Relaxed structures from a DFT study of the reaction B2H6 → H* + B2H5* (dissociative adsorption) on bare Rh(111)

They can include metastable forms and reference structures, such as a clean host or a free molecule. Learned potentials proposed many of the starting structures, and made any amorphous part.

A slab (B2H6Rh64, net moment 0.7 μB), relaxed in r2SCAN+rVV10 with the first 32 atoms held:
72
Lattice="10.7142 0 0 -5.3571 9.2788 0 0 0 25" pbc="T T F"
Rh 0 1.546 6
Rh 2.679 1.546 6
Rh 5.357 1.546 6
Rh 8.036 1.546 6
Rh -1.339 3.866 6
Rh 1.339 3.866 6
Rh 4.018 3.866 6
Rh 6.696 3.866 6
Rh -2.679 6.186 6
Rh 0 6.186 6
Rh 2.679 6.186 6
Rh 5.357 6.186 6
Rh -4.018 8.506 6
Rh -1.339 8.506 6
Rh 1.339 8.506 6
Rh 4.018 8.506 6
Rh 1.339 0.773 8.187
Rh 4.018 0.773 8.187
Rh 6.696 0.773 8.187
Rh 9.375 0.773 8.187
Rh 0 3.093 8.187
Rh 2.679 3.093 8.187
Rh 5.357 3.093 8.187
Rh 8.036 3.093 8.187
Rh -1.339 5.413 8.187
Rh 1.339 5.413 8.187
Rh 4.018 5.413 8.187
Rh 6.696 5.413 8.187
Rh -2.679 7.732 8.187
Rh 0 7.732 8.187
Rh 2.679 7.732 8.187
Rh 5.357 7.732 8.187
Rh 0 0 10.337
Rh 2.682 0.006 10.346
Rh 8.032 0.002 10.34
Rh 1.347 2.321 10.338
Rh 9.372 2.32 10.338
Rh -2.672 4.645 10.322
Rh 0.005 4.639 10.342
Rh 5.362 4.634 10.345
Rh -1.338 6.961 10.336
Rh 1.341 6.958 10.343
Rh 4.018 6.953 10.337
Rh 6.693 6.955 10.341
Rh -0.003 9.275 10.335
Rh 4.024 2.318 10.353
Rh 6.687 2.321 10.353
Rh 2.69 4.632 10.36
Rh -0.007 1.547 12.494
Rh 2.627 1.54 12.521
Rh 8.054 1.535 12.503
Rh -1.351 3.866 12.494
Rh 1.323 3.87 12.495
Rh -2.684 6.183 12.49
Rh -0.004 6.186 12.498
Rh 2.667 6.199 12.496
Rh 5.359 6.217 12.495
Rh -4.031 8.498 12.498
Rh -1.34 8.474 12.515
Rh 1.345 8.512 12.499
Rh 4.015 8.506 12.495
Rh 5.386 1.559 12.592
Rh 3.991 3.894 12.615
Rh 6.717 3.866 12.551
H 4.003 0.729 13.482
B 5.325 3.205 14.089
H 4.063 3.853 14.262
H 6.111 3.982 14.905
H 5.213 2.22 15.016
B 5.813 3.078 15.798
H 6.849 2.559 16.072
H 5.057 3.518 16.606

A slab (B2H6Rh64, net moment 0.6 μB), relaxed in r2SCAN+rVV10 with the first 32 atoms held:
72
Lattice="10.7142 0 0 -5.3571 9.2788 0 0 0 25" pbc="T T F"
Rh 0 1.546 6
Rh 2.679 1.546 6
Rh 5.357 1.546 6
Rh 8.036 1.546 6
Rh -1.339 3.866 6
Rh 1.339 3.866 6
Rh 4.018 3.866 6
Rh 6.696 3.866 6
Rh -2.679 6.186 6
Rh 0 6.186 6
Rh 2.679 6.186 6
Rh 5.357 6.186 6
Rh -4.018 8.506 6
Rh -1.339 8.506 6
Rh 1.339 8.506 6
Rh 4.018 8.506 6
Rh 1.339 0.773 8.187
Rh 4.018 0.773 8.187
Rh 6.696 0.773 8.187
Rh 9.375 0.773 8.187
Rh 0 3.093 8.187
Rh 2.679 3.093 8.187
Rh 5.357 3.093 8.187
Rh 8.036 3.093 8.187
Rh -1.339 5.413 8.187
Rh 1.339 5.413 8.187
Rh 4.018 5.413 8.187
Rh 6.696 5.413 8.187
Rh -2.679 7.732 8.187
Rh 0 7.732 8.187
Rh 2.679 7.732 8.187
Rh 5.357 7.732 8.187
Rh 2.685 0.006 10.342
Rh 8.033 0 10.339
Rh 1.343 2.324 10.334
Rh 4.014 2.33 10.346
Rh 9.37 2.317 10.341
Rh 0.004 4.638 10.339
Rh 2.677 4.635 10.334
Rh 5.354 4.631 10.344
Rh 8.028 4.633 10.34
Rh -1.338 6.965 10.338
Rh 1.343 6.961 10.346
Rh 4.019 6.952 10.346
Rh 6.692 6.956 10.341
Rh -5.357 9.277 10.339
Rh 5.355 0.009 10.352
Rh 6.684 2.317 10.356
Rh 0.006 1.542 12.497
Rh 8.053 1.544 12.499
Rh -1.336 3.864 12.496
Rh 1.312 3.867 12.495
Rh 6.732 3.874 12.496
Rh -2.677 6.183 12.495
Rh -0.003 6.179 12.496
Rh 2.658 6.191 12.523
Rh 5.382 6.2 12.524
Rh -4.02 8.505 12.496
Rh -1.341 8.472 12.49
Rh 1.349 8.49 12.499
Rh 4.021 8.515 12.5
Rh 2.654 1.534 12.551
Rh 5.378 1.522 12.613
Rh 4.011 3.857 12.584
H 4.02 5.43 13.522
B 4.14 2.347 14.066
H 5.352 1.472 14.234
H 3.22 1.651 14.811
H 4.448 3.182 15.1
B 3.656 2.416 15.782
H 2.737 3.106 16.089
H 4.278 1.753 16.551

A slab (B2H6Rh64, net moment 0.6 μB), relaxed in r2SCAN+rVV10 with the first 32 atoms held:
72
Lattice="10.7142 0 0 -5.3571 9.2788 0 0 0 25" pbc="T T F"
Rh 0 1.546 6
Rh 2.679 1.546 6
Rh 5.357 1.546 6
Rh 8.036 1.546 6
Rh -1.339 3.866 6
Rh 1.339 3.866 6
Rh 4.018 3.866 6
Rh 6.696 3.866 6
Rh -2.679 6.186 6
Rh 0 6.186 6
Rh 2.679 6.186 6
Rh 5.357 6.186 6
Rh -4.018 8.506 6
Rh -1.339 8.506 6
Rh 1.339 8.506 6
Rh 4.018 8.506 6
Rh 1.339 0.773 8.187
Rh 4.018 0.773 8.187
Rh 6.696 0.773 8.187
Rh 9.375 0.773 8.187
Rh 0 3.093 8.187
Rh 2.679 3.093 8.187
Rh 5.357 3.093 8.187
Rh 8.036 3.093 8.187
Rh -1.339 5.413 8.187
Rh 1.339 5.413 8.187
Rh 4.018 5.413 8.187
Rh 6.696 5.413 8.187
Rh -2.679 7.732 8.187
Rh 0 7.732 8.187
Rh 2.679 7.732 8.187
Rh 5.357 7.732 8.187
Rh 5.361 0.009 10.347
Rh 8.031 0.004 10.334
Rh 1.348 2.313 10.34
Rh 4.021 2.312 10.344
Rh 6.698 2.316 10.335
Rh 9.371 2.318 10.339
Rh -0.002 4.645 10.337
Rh 2.683 4.637 10.341
Rh 5.356 4.633 10.346
Rh 8.032 4.641 10.345
Rh -4.016 6.959 10.339
Rh 1.333 6.964 10.341
Rh 4.017 6.957 10.339
Rh -5.352 9.276 10.341
Rh -1.337 6.968 10.354
Rh -2.666 9.276 10.354
Rh -0.002 1.545 12.496
Rh 8.064 1.548 12.495
Rh 2.643 1.554 12.495
Rh -1.337 3.86 12.496
Rh 1.338 3.863 12.494
Rh 3.994 3.878 12.524
Rh 6.716 3.871 12.523
Rh -2.689 6.17 12.498
Rh 0.001 6.152 12.491
Rh 2.681 6.184 12.496
Rh 5.354 6.196 12.5
Rh -4.035 8.504 12.498
Rh 4.014 8.502 12.496
Rh 5.364 1.534 12.583
Rh -1.363 8.482 12.612
Rh 1.368 8.49 12.554
H 5.356 3.12 13.52
B -0.089 9.271 14.059
H -1.333 8.468 14.238
H 0.797 8.526 14.81
H 5.04 0.865 15.076
B 5.768 0.044 15.774
H 6.735 0.67 16.075
H -0.259 8.717 16.549

A slab (B2H6Rh64, net moment 0.6 μB), relaxed in r2SCAN+rVV10 with the first 32 atoms held:
72
Lattice="10.7142 0 0 -5.3571 9.2788 0 0 0 25" pbc="T T F"
Rh 0 1.546 6
Rh 2.679 1.546 6
Rh 5.357 1.546 6
Rh 8.036 1.546 6
Rh -1.339 3.866 6
Rh 1.339 3.866 6
Rh 4.018 3.866 6
Rh 6.696 3.866 6
Rh -2.679 6.186 6
Rh 0 6.186 6
Rh 2.679 6.186 6
Rh 5.357 6.186 6
Rh -4.018 8.506 6
Rh -1.339 8.506 6
Rh 1.339 8.506 6
Rh 4.018 8.506 6
Rh 1.339 0.773 8.187
Rh 4.018 0.773 8.187
Rh 6.696 0.773 8.187
Rh 9.375 0.773 8.187
Rh 0 3.093 8.187
Rh 2.679 3.093 8.187
Rh 5.357 3.093 8.187
Rh 8.036 3.093 8.187
Rh -1.339 5.413 8.187
Rh 1.339 5.413 8.187
Rh 4.018 5.413 8.187
Rh 6.696 5.413 8.187
Rh -2.679 7.732 8.187
Rh 0 7.732 8.187
Rh 2.679 7.732 8.187
Rh 5.357 7.732 8.187
Rh 2.684 0.002 10.338
Rh 5.364 0.01 10.341
Rh 10.712 0.002 10.338
Rh 1.337 2.318 10.343
Rh 4.018 2.325 10.338
Rh 6.688 2.319 10.345
Rh -0.003 4.636 10.338
Rh 2.681 4.637 10.338
Rh 5.356 4.633 10.334
Rh 8.033 4.63 10.341
Rh -4.017 6.958 10.338
Rh -1.338 6.964 10.34
Rh 1.341 6.969 10.34
Rh 4.017 6.965 10.342
Rh 8.033 0.013 10.355
Rh 9.367 2.318 10.351
Rh 0.021 1.546 12.498
Rh 2.66 1.531 12.529
Rh -1.313 3.885 12.49
Rh 1.331 3.877 12.493
Rh 4.001 3.904 12.523
Rh 6.705 3.902 12.548
Rh -2.677 6.19 12.496
Rh 0.001 6.19 12.495
Rh 2.68 6.185 12.496
Rh 5.361 6.182 12.496
Rh -4.014 8.504 12.496
Rh -1.338 8.496 12.496
Rh 1.34 8.48 12.493
Rh 4.029 8.489 12.498
Rh 5.361 1.535 12.608
Rh 8.073 1.535 12.613
H 3.989 2.308 13.503
B 6.755 2.193 14.061
H 8.142 1.586 14.227
H 6.879 3.342 14.803
H 6.196 1.501 15.101
B 6.463 2.574 15.78
H 5.404 3.012 16.1
H 7.362 2.383 16.535

A slab (B2H6Rh64, net moment 0.6 μB), relaxed in r2SCAN+rVV10 with the first 32 atoms held:
72
Lattice="10.7142 0 0 -5.3571 9.2788 0 0 0 25" pbc="T T F"
Rh 0 1.546 6
Rh 2.679 1.546 6
Rh 5.357 1.546 6
Rh 8.036 1.546 6
Rh -1.339 3.866 6
Rh 1.339 3.866 6
Rh 4.018 3.866 6
Rh 6.696 3.866 6
Rh -2.679 6.186 6
Rh 0 6.186 6
Rh 2.679 6.186 6
Rh 5.357 6.186 6
Rh -4.018 8.506 6
Rh -1.339 8.506 6
Rh 1.339 8.506 6
Rh 4.018 8.506 6
Rh 1.339 0.773 8.187
Rh 4.018 0.773 8.187
Rh 6.696 0.773 8.187
Rh 9.375 0.773 8.187
Rh 0 3.093 8.187
Rh 2.679 3.093 8.187
Rh 5.357 3.093 8.187
Rh 8.036 3.093 8.187
Rh -1.339 5.413 8.187
Rh 1.339 5.413 8.187
Rh 4.018 5.413 8.187
Rh 6.696 5.413 8.187
Rh -2.679 7.732 8.187
Rh 0 7.732 8.187
Rh 2.679 7.732 8.187
Rh 5.357 7.732 8.187
Rh 0.002 0 10.339
Rh 2.679 0.005 10.341
Rh 5.358 0.01 10.34
Rh 8.036 0.006 10.341
Rh -1.34 2.322 10.339
Rh 1.345 2.322 10.345
Rh 4.023 2.327 10.345
Rh 0 4.635 10.345
Rh 2.681 4.643 10.335
Rh 5.348 4.638 10.347
Rh -1.344 6.955 10.337
Rh 1.343 6.957 10.339
Rh 4.016 6.953 10.334
Rh 6.694 6.951 10.342
Rh 6.692 2.332 10.355
Rh 8.027 4.637 10.353
Rh -0.007 1.538 12.499
Rh 2.68 1.519 12.523
Rh 5.369 1.512 12.495
Rh 8.046 1.532 12.498
Rh -1.321 3.865 12.497
Rh 1.325 3.88 12.523
Rh -2.651 6.204 12.491
Rh 0.004 6.191 12.496
Rh 2.663 6.208 12.495
Rh -4.018 8.508 12.496
Rh -1.336 8.505 12.494
Rh 1.342 8.504 12.496
Rh 4.023 8.503 12.496
Rh 4.025 3.877 12.584
Rh 6.729 3.858 12.611
Rh 5.356 6.216 12.554
H 2.658 3.081 13.52
B 5.405 4.55 14.063
H 6.737 3.901 14.236
H 5.583 5.687 14.819
H 4.785 3.892 15.081
B 5.113 4.936 15.782
H 4.077 5.431 16.097
H 5.986 4.675 16.549
